Relaxed structures from a DFT study of interstitial H in amorphous In-Ga-Zn oxide (In:Ga:Zn = 3:1:1)

They can include metastable forms and reference structures, such as a clean host or a free molecule. Learned potentials proposed many of the starting structures, and made any amorphous part.

A periodic cell (Ga14HIn42O98Zn14, charge +1), relaxed in r2SCAN:
169
Lattice="12.9138 0 0 0 12.9138 0 0 0 12.9138" pbc="T T T"
In 5.003 7.337 0.041
In 4.941 10.696 0.119
O 3.888 12.512 0.079
Ga 5.279 0.785 0.42
O 11.346 1.883 0.419
O 4.119 2.431 0.421
O 1.102 5.868 0.648
O 8.756 9.633 0.631
Ga 9.488 1.593 0.702
In 2.054 2.394 0.718
O 11.681 8.331 0.674
O 11.322 4.881 1.05
Zn 2.404 9.076 0.952
In 0.027 12.713 0.995
O 5.966 5.184 1.214
O 8.581 6.035 1.156
O 1.09 10.821 1.222
Ga 2.798 5.837 1.316
O 6.303 11.817 1.39
O 6.214 8.373 1.509
O 11.314 11.26 1.604
O 6.24 1.598 1.726
Ga 11.903 3.141 1.707
O 3.636 7.385 1.707
Ga 12.525 9.692 1.691
In 12.458 6.662 1.785
O 3.838 10.16 1.94
O 1.865 0.606 2.014
O 0.751 3.152 2.139
In 5.199 3.446 2.128
O 1.065 8.328 2.137
O 3.202 4.327 2.244
In 7.444 10.069 2.205
O 8.981 1.185 2.384
Ga 7.326 0.226 2.499
In 2.761 11.759 2.537
In 7.068 6.57 2.61
O 12.09 0.672 2.793
In 9.755 5.01 2.814
In 4.654 8.607 3.136
O 8.412 11.653 3.104
O 10.859 3.296 3.2
In 10.333 12.493 3.226
O 8.303 8.41 3.362
O 12.003 9.269 3.432
O 11.018 6.584 3.528
O 0.82 6.063 3.642
O 7.91 4.981 3.672
In 0.874 0.858 3.921
In 1.92 4.118 3.899
Ga 1.439 7.838 3.884
O 6.025 9.993 4.018
O 5.306 3.263 4.131
O 5.808 7.128 4.123
O 1.171 11.564 4.117
In 10.211 8.574 4.151
O 6.674 0.595 4.286
O 3.166 7.923 4.447
O 3.834 12.4 4.37
O 2.444 2.102 4.549
Zn 4.435 1.593 4.665
O 10.763 10.948 4.763
Ga 12.633 10.422 4.854
O 9.988 0.79 5.031
Zn 6.789 4.199 5.034
Zn 8.191 1.424 5.13
In 5.86 11.779 5.063
In 11.242 2.514 5.192
O 0.217 3.748 5.208
In 12.181 5.655 5.165
O 0.663 8.732 5.308
In 7.29 8.804 5.32
O 10.468 4.503 5.608
In 4.359 6.599 5.599
O 2.968 4.835 5.663
O 12.85 1.193 5.874
In 2.408 11.502 5.881
O 9.222 8.203 5.96
O 8.044 3.089 6.174
O 7.647 10.933 6.18
Zn 1.38 2.485 6.265
In 9.676 11.789 6.317
O 5.734 5.199 6.401
O 5.041 1.826 6.538
O 0.137 11.091 6.549
O 5.81 8.058 6.631
O 2.843 9.725 6.733
O 0.328 6.46 6.754
Ga 1.62 8.3 6.878
O 4.892 11.699 6.941
In 4.303 3.808 7.131
Ga 9.49 4.305 7.148
O 8.281 0.47 7.3
Zn 1.83 5.282 7.27
O 3.033 7.085 7.277
O 2.1 12.763 7.462
O 2.644 2.498 7.633
Zn 6.786 6.542 7.588
In 4.667 9.583 7.609
In 6.907 2.094 7.667
In 0.015 0.042 7.765
O 10.535 2.754 7.759
O 10.339 10.297 7.785
O 10.823 12.863 7.761
Zn 9.458 8.621 7.872
In 3.92 0.622 7.955
O 8.192 5.234 8.015
Zn 12.322 9.93 7.983
In 6.984 11.785 8.146
O 0.664 8.564 8.44
Ga 9.702 1.243 8.475
O 10.832 5.172 8.52
O 3.229 4.832 8.734
O 5.684 3.361 8.764
O 0.529 4.497 8.803
In 12.534 6.614 8.775
O 6.271 10.025 8.783
O 5.848 0.549 8.879
O 8.019 7.803 8.905
Ga 11.818 3.576 8.995
Ga 3.691 6.674 9.049
O 10.89 7.86 9.19
O 0.036 1.854 9.31
O 5.562 6.46 9.268
O 12.521 11.45 9.333
O 4.12 8.619 9.427
O 8.246 2.09 9.511
In 1.967 3.019 9.546
In 9.345 6.322 9.598
In 10.372 11.448 9.58
Zn 6.499 4.83 9.765
O 8.287 11.739 9.829
O 3.378 1.386 10.093
In 6.317 8.404 10.059
O 2.231 7.024 10.168
O 10.303 0.691 10.264
In 5.38 2.013 10.387
In 2.434 9.126 10.548
Zn 9.245 3.259 10.745
O 11.202 3.476 10.825
O 8.223 4.915 10.76
O 2.161 11.288 10.756
In 8.163 0.489 11.026
O 12.494 6.262 10.986
Ga 0.338 11.105 10.999
O 10.457 10.028 11.132
H 6.824 10.709 11.155
In 12.062 1.392 11.262
O 5.829 3.819 11.441
In 11.582 8.246 11.351
O 0.487 9.301 11.391
Zn 2.69 0.086 11.452
In 1.518 5.707 11.523
O 2.117 3.684 11.58
O 6.315 10.015 11.604
O 9.978 6.824 11.651
O 6.23 0.733 11.751
O 6.757 7.186 11.828
Zn 11.173 5.171 12.011
O 12.111 12.188 12.004
Zn 4.059 4.023 12.051
O 1.078 1.082 12.306
O 3.684 9.03 12.352
O 3.596 5.823 12.485
O 8.638 2.878 12.617
In 7.428 4.655 12.704
In 8.554 7.766 12.827
O 9.097 12.874 12.791
In 10.107 11.061 12.854

A periodic cell (Ga14HIn42O98Zn14, charge +1), relaxed in HSE06:
169
Lattice="12.9138 0 0 0 12.9138 0 0 0 12.9138" pbc="T T T"
In 4.982 7.412 0.026
O 3.914 12.545 0.028
In 4.947 10.739 0.137
Ga 5.23 0.871 0.364
O 11.335 1.892 0.409
O 4.089 2.472 0.44
O 1.14 5.89 0.644
O 8.753 9.566 0.627
Ga 9.492 1.563 0.7
In 2.039 2.358 0.709
O 11.704 8.312 0.68
O 11.348 4.895 1.039
Zn 2.396 9.097 0.995
In 0.032 12.679 0.995
O 8.563 6.004 1.144
O 6.005 5.088 1.229
Ga 2.83 5.852 1.326
O 1.075 10.8 1.268
O 6.351 11.71 1.407
O 6.223 8.328 1.528
O 11.307 11.245 1.592
O 6.179 1.536 1.741
Ga 11.912 3.149 1.682
O 3.601 7.442 1.683
Ga 12.497 9.676 1.727
In 12.491 6.652 1.778
O 1.859 0.57 2.013
O 3.846 10.183 1.967
O 0.763 3.158 2.099
In 5.188 3.422 2.16
O 1.03 8.335 2.18
In 7.464 10.013 2.218
O 3.231 4.376 2.296
O 8.948 1.155 2.367
Ga 7.309 0.158 2.471
In 7.046 6.527 2.609
In 2.728 11.729 2.6
O 12.09 0.658 2.772
In 9.756 5.004 2.766
In 4.656 8.591 3.144
O 8.447 11.611 3.069
O 10.853 3.299 3.164
In 10.33 12.494 3.233
O 8.276 8.374 3.416
O 11.029 6.538 3.522
O 11.929 9.286 3.469
O 0.821 6.061 3.648
O 7.957 5.008 3.698
In 0.857 0.85 3.913
In 1.927 4.118 3.896
Ga 1.432 7.834 3.909
O 5.659 6.973 4.007
O 5.342 3.22 4.14
In 10.203 8.454 4.143
O 6.029 9.96 4.052
O 1.152 11.57 4.147
O 6.68 0.534 4.264
O 3.808 12.373 4.405
O 2.43 2.09 4.52
O 3.152 7.956 4.463
Zn 4.414 1.587 4.683
O 10.814 11.071 4.796
Ga 12.607 10.434 4.882
O 9.966 0.834 5.015
Zn 6.792 4.223 5.036
Zn 8.167 1.455 5.058
In 11.243 2.507 5.146
In 5.834 11.762 5.062
O 0.22 3.721 5.153
In 12.193 5.613 5.157
O 0.653 8.743 5.318
In 7.361 8.911 5.382
O 10.502 4.46 5.642
In 4.339 6.582 5.574
O 2.962 4.825 5.665
O 12.841 1.193 5.86
In 2.377 11.498 5.909
O 9.265 8.237 5.977
Zn 1.388 2.466 6.244
O 8.028 3.075 6.171
O 7.671 10.969 6.171
In 9.688 11.831 6.334
O 5.715 5.201 6.4
O 5.024 1.828 6.55
O 5.84 8.056 6.55
O 0.159 11.086 6.576
O 0.304 6.428 6.742
O 2.85 9.743 6.757
Ga 1.629 8.323 6.878
O 4.915 11.69 6.949
In 4.301 3.819 7.144
Ga 9.497 4.29 7.165
O 8.286 0.461 7.34
Zn 1.833 5.299 7.271
O 3.038 7.102 7.266
O 2.094 12.803 7.446
In 6.907 2.078 7.649
O 2.635 2.526 7.633
Zn 6.786 6.543 7.567
In 4.693 9.564 7.569
In 0.007 0.043 7.763
O 10.507 2.77 7.835
O 10.331 10.33 7.81
O 10.831 12.892 7.767
Zn 9.48 8.637 7.906
In 3.914 0.633 7.95
O 8.204 5.239 8.009
Zn 12.322 9.936 8.008
In 6.984 11.789 8.157
O 0.64 8.53 8.416
Ga 9.692 1.243 8.502
O 10.828 5.184 8.545
O 5.708 3.365 8.74
O 3.232 4.859 8.726
O 6.346 9.972 8.679
O 0.52 4.501 8.807
In 12.507 6.611 8.752
O 5.836 0.546 8.864
O 8.036 7.795 8.918
Ga 11.814 3.583 9.023
Ga 3.704 6.698 9.037
O 5.57 6.485 9.245
O 10.892 7.863 9.207
O 0.038 1.864 9.334
O 12.509 11.467 9.337
O 4.139 8.662 9.404
O 8.226 2.073 9.538
In 1.958 3.037 9.54
In 9.341 6.32 9.605
In 10.365 11.458 9.6
Zn 6.496 4.847 9.762
O 8.277 11.738 9.847
In 6.328 8.431 10.037
O 3.391 1.413 10.072
O 2.314 7.061 10.224
O 10.299 0.683 10.276
In 5.395 2.026 10.345
In 2.476 9.156 10.569
Zn 9.235 3.259 10.745
O 2.153 11.293 10.736
O 11.193 3.48 10.839
O 8.214 4.925 10.785
In 8.158 0.484 11.036
O 12.525 6.282 10.975
Ga 0.334 11.102 10.989
O 10.495 10.052 11.153
H 6.829 10.739 11.157
In 12.062 1.382 11.265
Zn 2.693 0.092 11.412
O 5.814 3.812 11.418
In 11.596 8.253 11.354
O 0.501 9.303 11.362
In 1.541 5.737 11.524
O 6.243 10.075 11.543
O 2.127 3.721 11.553
O 9.992 6.832 11.644
O 6.237 0.79 11.742
O 6.724 7.254 11.813
Zn 11.199 5.185 11.993
O 12.143 12.2 12.008
Zn 4.058 4.046 12.052
O 1.085 1.086 12.294
O 3.688 9.088 12.372
O 3.639 5.844 12.514
O 8.63 2.841 12.616
In 7.415 4.581 12.708
In 8.536 7.711 12.809
O 9.105 12.85 12.778
In 10.072 11.024 12.881

A periodic cell (Ga14HIn42O98Zn14, charge +1), relaxed in r2SCAN:
169
Lattice="12.9138 0 0 0 12.9138 0 0 0 12.9138" pbc="T T T"
In 5.014 7.267 0.111
In 4.809 10.691 0.167
O 3.771 12.527 0.222
O 11.277 1.813 0.361
O 4.063 2.487 0.438
Ga 5.128 0.853 0.472
Ga 9.395 1.458 0.463
O 8.682 9.722 0.474
O 1.076 5.876 0.617
In 1.996 2.451 0.722
O 11.653 8.362 0.665
O 11.286 4.825 1.041
Zn 2.406 9.036 0.955
In 0.041 12.729 0.985
O 8.575 6.075 1.113
O 5.958 5.23 1.176
O 1.108 10.825 1.213
O 6.392 11.817 1.245
Ga 2.755 5.843 1.317
O 6.196 8.394 1.521
O 11.348 11.259 1.645
Ga 11.812 3.001 1.734
O 3.618 7.375 1.73
Ga 12.567 9.688 1.693
O 6.11 1.585 1.807
In 12.423 6.63 1.753
O 1.838 0.648 2.018
O 3.802 10.155 1.984
O 0.679 3.17 2.136
In 5.172 3.508 2.147
O 1.055 8.301 2.115
O 8.953 1.133 2.197
In 7.452 10.092 2.156
O 3.161 4.342 2.255
Ga 7.306 0.244 2.481
In 2.747 11.8 2.532
In 7.098 6.599 2.592
O 12.066 0.75 2.728
In 9.766 4.974 2.806
O 8.386 11.663 3.118
In 4.657 8.608 3.158
In 10.307 12.55 3.183
O 10.838 3.268 3.254
O 8.322 8.437 3.3
O 12.054 9.273 3.433
O 11.015 6.588 3.467
O 7.896 4.964 3.602
O 0.802 6.076 3.645
In 0.835 0.913 3.902
In 1.886 4.134 3.913
Ga 1.419 7.85 3.882
In 10.247 8.581 4.047
O 6.042 10.004 3.996
O 5.296 3.312 4.148
O 5.797 7.091 4.082
O 1.153 11.616 4.094
O 6.678 0.609 4.283
O 3.151 7.916 4.445
O 3.849 12.398 4.395
O 2.446 2.122 4.537
Zn 4.452 1.614 4.665
O 10.79 10.993 4.722
Ga 12.636 10.465 4.847
O 9.993 0.818 4.979
Zn 6.814 4.223 5.021
In 5.892 11.783 5.061
Zn 8.189 1.402 5.185
In 12.167 5.682 5.168
In 11.222 2.553 5.297
O 0.216 3.778 5.258
O 0.69 8.783 5.311
In 7.361 8.852 5.293
O 10.431 4.597 5.584
In 4.36 6.584 5.565
O 2.975 4.844 5.666
O 12.879 1.208 5.863
O 9.312 8.204 5.856
In 2.372 11.54 5.873
O 8.069 3.135 6.147
O 7.696 10.898 6.151
Zn 1.409 2.492 6.266
In 9.718 11.813 6.299
O 5.745 5.217 6.406
O 5.066 1.824 6.545
O 5.838 8.075 6.543
O 0.178 11.143 6.538
O 0.352 6.502 6.738
O 2.893 9.769 6.699
Ga 1.661 8.35 6.873
O 5.029 11.676 6.998
In 4.33 3.812 7.129
O 8.276 0.455 7.211
Ga 9.491 4.317 7.154
Zn 1.841 5.298 7.253
O 3.075 7.13 7.272
In 4.739 9.581 7.539
O 2.149 12.774 7.491
O 2.679 2.511 7.633
O 10.673 2.762 7.596
Zn 6.761 6.586 7.568
O 10.842 -0.001 7.715
In 6.945 2.124 7.656
Zn 9.766 8.574 7.689
In 0.039 0.108 7.774
O 10.412 10.352 7.797
In 3.959 0.645 7.998
O 8.225 5.358 7.984
Zn 12.389 10.011 8.003
In 7.028 11.787 8.122
O 0.702 8.603 8.446
Ga 9.738 1.301 8.47
O 10.836 5.16 8.503
O 8.105 7.93 8.639
H 7.601 8.813 8.594
O 3.26 4.862 8.72
O 6.502 9.846 8.681
O 5.699 3.388 8.775
O 0.561 4.537 8.795
In 12.564 6.605 8.754
O 5.892 0.545 8.896
Ga 11.847 3.582 8.957
Ga 3.714 6.69 9.025
O 10.903 7.819 9.14
O 8.397 2.385 9.174
O 0.107 1.897 9.274
O 5.58 6.593 9.298
O 12.564 11.522 9.336
O 4.088 8.785 9.39
In 2.012 3.034 9.541
In 9.348 6.327 9.57
In 10.391 11.583 9.598
Zn 6.48 4.889 9.762
O 8.316 11.801 9.763
O 3.463 1.429 10.132
O 10.406 0.78 10.191
O 2.295 7.055 10.171
In 6.024 8.649 10.3
In 5.551 1.997 10.398
In 2.396 9.155 10.535
Zn 9.184 3.142 10.722
O 8.206 4.958 10.748
O 11.201 3.499 10.783
O 2.187 11.319 10.809
O 12.503 6.285 10.971
Ga 0.36 11.144 11
O 10.479 10.033 11.059
In 12.072 1.438 11.23
In 11.592 8.254 11.318
O 5.839 3.83 11.449
O 0.476 9.331 11.38
Zn 2.705 0.143 11.46
In 1.528 5.727 11.495
O 2.104 3.705 11.564
O 9.984 6.848 11.604
O 6.134 10.379 11.559
In 7.415 12.005 11.601
O 6.731 7.371 11.813
O 6.147 0.712 11.865
Zn 4.051 4.011 12.009
Zn 11.166 5.13 11.988
O 12.118 12.174 12.02
O 1.065 1.112 12.292
O 3.666 8.973 12.341
O 3.583 5.805 12.498
O 8.663 2.934 12.603
O 9.067 12.689 12.644
In 7.458 4.644 12.701
In 8.587 7.792 12.798
In 10.273 11.004 12.839

A periodic cell (Ga14HIn42O98Zn14, charge +1), relaxed in HSE06:
169
Lattice="12.9138 0 0 0 12.9138 0 0 0 12.9138" pbc="T T T"
In 4.996 7.322 0.112
In 4.833 10.733 0.201
O 3.803 12.554 0.172
O 11.261 1.818 0.345
Ga 9.388 1.438 0.449
Ga 5.125 0.893 0.456
O 4.041 2.508 0.464
O 8.724 9.65 0.522
O 1.107 5.893 0.611
In 1.99 2.399 0.714
O 11.681 8.336 0.667
O 11.305 4.827 1.024
Zn 2.402 9.066 1.001
In 0.048 12.689 0.984
O 8.552 6.056 1.097
O 5.978 5.174 1.187
Ga 2.777 5.855 1.327
O 1.098 10.798 1.254
O 6.389 11.781 1.311
O 6.203 8.374 1.538
O 11.343 11.25 1.626
Ga 11.824 2.989 1.715
In 12.451 6.615 1.74
O 3.586 7.423 1.714
Ga 12.537 9.671 1.723
O 6.095 1.573 1.813
O 1.837 0.603 2.018
O 3.817 10.177 2.011
O 0.696 3.162 2.097
O 8.941 1.1 2.174
In 5.166 3.501 2.168
O 1.024 8.303 2.156
In 7.474 10.065 2.167
O 3.188 4.388 2.302
Ga 7.299 0.211 2.479
In 7.084 6.573 2.594
In 2.725 11.771 2.595
O 12.075 0.743 2.701
In 9.766 4.953 2.735
O 8.411 11.638 3.109
O 10.848 3.276 3.227
In 4.663 8.594 3.168
In 10.308 12.562 3.186
O 8.295 8.4 3.338
O 11.031 6.528 3.445
O 11.978 9.291 3.463
O 7.947 4.997 3.624
O 0.81 6.064 3.65
In 0.82 0.904 3.895
In 1.898 4.125 3.91
Ga 1.419 7.838 3.902
O 5.67 6.958 3.986
In 10.238 8.445 4.013
O 6.056 9.973 4.019
O 1.147 11.621 4.121
O 5.324 3.288 4.151
O 6.677 0.568 4.28
O 3.832 12.369 4.423
O 2.438 2.104 4.512
O 3.146 7.939 4.46
Zn 4.449 1.619 4.686
O 10.858 11.136 4.741
Ga 12.621 10.477 4.865
O 9.976 0.865 4.962
Zn 6.821 4.242 5.02
In 5.869 11.764 5.045
In 12.181 5.631 5.149
Zn 8.165 1.402 5.197
O 0.222 3.744 5.21
In 11.216 2.549 5.28
O 0.686 8.789 5.312
In 7.427 8.925 5.332
In 4.342 6.567 5.547
O 10.462 4.56 5.615
O 2.97 4.833 5.668
O 9.357 8.236 5.85
O 12.871 1.204 5.856
In 2.359 11.537 5.898
O 7.73 10.926 6.149
Zn 1.421 2.469 6.247
O 8.05 3.137 6.164
In 9.738 11.842 6.303
O 5.727 5.224 6.408
O 5.87 8.089 6.479
O 5.055 1.835 6.566
O 0.207 11.139 6.558
O 0.323 6.463 6.72
O 2.905 9.783 6.719
Ga 1.673 8.371 6.868
O 5.061 11.654 6.987
In 4.327 3.826 7.146
O 8.269 0.468 7.212
Ga 9.491 4.304 7.167
Zn 1.838 5.311 7.252
O 3.081 7.145 7.265
In 4.762 9.563 7.516
O 2.152 12.811 7.474
O 2.669 2.538 7.637
O 10.653 2.762 7.636
Zn 6.756 6.588 7.556
O 10.843 0.015 7.717
In 6.944 2.13 7.669
Zn 9.788 8.591 7.696
In 0.033 0.108 7.771
O 10.428 10.369 7.796
In 3.952 0.668 8.003
O 8.228 5.35 7.988
Zn 12.406 10.011 8.014
In 7.022 11.79 8.093
O 0.677 8.557 8.413
Ga 9.727 1.295 8.491
O 10.822 5.16 8.527
O 8.124 7.921 8.593
H 7.611 8.786 8.6
O 3.249 4.885 8.713
In 12.531 6.592 8.726
O 6.515 9.842 8.67
O 5.697 3.394 8.774
O 0.543 4.534 8.793
O 5.878 0.54 8.895
Ga 11.837 3.579 8.971
Ga 3.719 6.703 9.019
O 10.896 7.812 9.15
O 8.372 2.349 9.208
O 0.105 1.895 9.289
O 5.578 6.621 9.28
O 12.562 11.531 9.332
O 4.09 8.837 9.383
In 1.993 3.046 9.536
In 9.334 6.33 9.566
In 10.397 11.575 9.594
O 8.323 11.807 9.715
Zn 6.456 4.91 9.773
O 3.462 1.443 10.116
O 10.415 0.753 10.194
O 2.368 7.087 10.227
In 5.99 8.729 10.315
In 5.536 2.007 10.381
In 2.429 9.177 10.576
Zn 9.171 3.166 10.721
O 11.189 3.491 10.785
O 8.184 4.981 10.769
O 2.17 11.317 10.802
O 12.523 6.295 10.96
Ga 0.347 11.136 10.992
O 10.5 10.047 11.069
In 12.065 1.423 11.232
In 11.596 8.253 11.317
O 0.478 9.325 11.346
Zn 2.709 0.136 11.436
O 5.821 3.822 11.439
O 2.111 3.733 11.537
In 1.543 5.749 11.494
In 7.41 12.07 11.518
O 9.983 6.861 11.59
O 6.141 10.447 11.57
O 6.693 7.45 11.802
O 6.167 0.762 11.863
Zn 4.043 4.026 12.029
Zn 11.184 5.138 11.968
O 12.13 12.17 12.027
O 1.061 1.105 12.285
O 3.691 9.028 12.363
O 3.613 5.823 12.524
O 8.652 2.917 12.602
O 9.044 12.668 12.623
In 7.435 4.595 12.706
In 8.562 7.757 12.777
In 10.242 10.99 12.848

A periodic cell (Ga14HIn42O98Zn14, charge +1), relaxed in r2SCAN:
169
Lattice="12.9138 0 0 0 12.9138 0 0 0 12.9138" pbc="T T T"
In 5.006 7.313 0.038
In 4.732 10.644 0.057
O 3.755 12.502 0.196
Ga 5.1 0.843 0.423
O 11.304 1.81 0.367
O 4.063 2.473 0.409
O 8.651 9.758 0.405
Ga 9.419 1.464 0.471
O 1.095 5.916 0.619
In 1.995 2.462 0.708
O 11.659 8.398 0.667
Zn 2.367 9.018 0.947
O 11.301 4.846 1.046
In 0.031 12.752 0.983
O 8.587 6.082 1.136
O 6.438 11.764 1.122
O 5.974 5.196 1.191
O 1.091 10.839 1.219
Ga 2.786 5.834 1.293
O 6.221 8.358 1.507
Ga 11.816 3.036 1.727
O 3.644 7.365 1.708
Ga 12.555 9.703 1.73
O 11.347 11.275 1.658
O 6.089 1.527 1.777
In 12.426 6.657 1.755
O 3.804 10.149 1.934
O 1.834 0.654 2.005
O 0.682 3.178 2.126
In 5.179 3.478 2.116
O 1.044 8.322 2.143
In 7.459 10.058 2.148
O 8.96 1.147 2.204
O 3.163 4.319 2.224
Ga 7.321 0.248 2.457
In 2.74 11.791 2.492
In 7.08 6.587 2.592
O 12.066 0.741 2.752
In 9.771 5.008 2.818
In 4.659 8.611 3.12
O 8.378 11.665 3.062
O 10.826 3.278 3.242
In 10.306 12.546 3.198
O 8.344 8.449 3.318
O 11.023 6.614 3.496
O 12.02 9.286 3.463
O 7.911 4.996 3.635
O 0.816 6.077 3.64
In 0.851 0.903 3.902
In 1.902 4.143 3.901
Ga 1.439 7.844 3.894
O 6.032 10.023 3.949
O 5.317 3.312 4.115
O 5.845 7.166 4.128
O 1.162 11.607 4.108
In 10.229 8.592 4.164
O 6.691 0.619 4.253
O 3.843 12.411 4.327
O 3.176 7.924 4.43
O 2.449 2.13 4.53
Zn 4.443 1.642 4.65
O 10.768 10.999 4.75
Ga 12.637 10.466 4.861
O 9.98 0.826 4.99
Zn 6.808 4.243 5.022
In 5.865 11.8 5.006
Zn 8.19 1.454 5.107
O 0.222 3.782 5.239
In 12.186 5.691 5.164
In 11.23 2.561 5.277
O 0.701 8.776 5.311
In 7.302 8.847 5.284
O 10.449 4.605 5.576
In 4.377 6.62 5.59
O 2.983 4.859 5.656
O 12.878 1.213 5.852
In 2.424 11.535 5.853
O 9.229 8.275 5.971
O 8.081 3.129 6.119
O 7.65 10.953 6.111
Zn 1.403 2.507 6.257
In 9.7 11.825 6.321
O 5.752 5.23 6.398
O 5.076 1.858 6.517
O 5.837 8.098 6.618
O 0.147 11.112 6.558
O 0.35 6.508 6.745
O 2.885 9.765 6.715
Ga 1.649 8.348 6.882
O 4.931 11.735 6.91
In 4.335 3.835 7.129
Ga 9.524 4.356 7.153
O 8.309 0.441 7.287
Zn 1.849 5.313 7.255
O 3.061 7.122 7.271
O 2.148 12.782 7.45
In 6.963 2.163 7.633
O 2.677 2.517 7.62
O 10.686 2.782 7.589
Zn 6.794 6.614 7.597
In 4.709 9.623 7.594
O 10.867 0.01 7.726
In 0.06 0.087 7.746
Zn 9.468 8.678 7.899
O 10.325 10.381 7.866
In 3.948 0.683 7.961
O 8.228 5.361 7.954
Zn 12.321 9.971 8.011
In 6.95 11.863 8.028
Ga 9.76 1.333 8.451
O 10.833 5.171 8.519
O 0.703 8.617 8.455
O 3.258 4.854 8.718
O 6.367 10.073 8.728
O 5.894 0.577 8.844
O 5.699 3.375 8.773
O 0.561 4.537 8.788
In 12.551 6.621 8.756
Ga 11.854 3.594 8.964
Ga 3.731 6.69 9.029
O 8.054 7.908 9.015
O 8.403 2.388 9.174
O 10.917 7.865 9.151
O 0.105 1.891 9.277
O 5.591 6.503 9.275
O 12.609 11.509 9.331
O 4.153 8.678 9.412
In 2.017 3.044 9.533
In 9.341 6.337 9.598
In 10.478 11.632 9.626
Zn 6.517 4.85 9.761
H 8.103 10.618 9.813
O 8.278 11.571 9.907
O 3.476 1.431 10.112
O 2.26 7.025 10.131
In 6.295 8.513 10.107
O 10.369 0.771 10.193
In 5.582 1.968 10.392
In 2.409 9.117 10.48
Zn 9.186 3.127 10.737
O 11.207 3.484 10.788
O 8.234 4.921 10.752
O 2.229 11.298 10.799
O 12.499 6.273 10.971
O 10.481 10.048 11.043
Ga 0.404 11.128 11.001
In 12.078 1.44 11.22
In 11.594 8.256 11.302
Zn 2.697 0.149 11.424
O 0.495 9.317 11.371
O 5.861 3.786 11.455
In 1.524 5.728 11.495
O 2.109 3.704 11.564
O 10.002 6.845 11.643
O 6.176 10.201 11.581
O 6.137 0.631 11.833
O 6.748 7.262 11.816
In 7.372 11.856 11.942
Zn 4.066 4.01 11.977
Zn 11.161 5.139 11.99
O 12.138 12.168 12
O 1.071 1.111 12.278
O 3.583 8.938 12.329
O 3.6 5.802 12.472
O 8.674 2.935 12.622
O 9.123 12.691 12.636
In 7.466 4.667 12.697
In 8.566 7.788 12.796
In 10.319 10.984 12.841
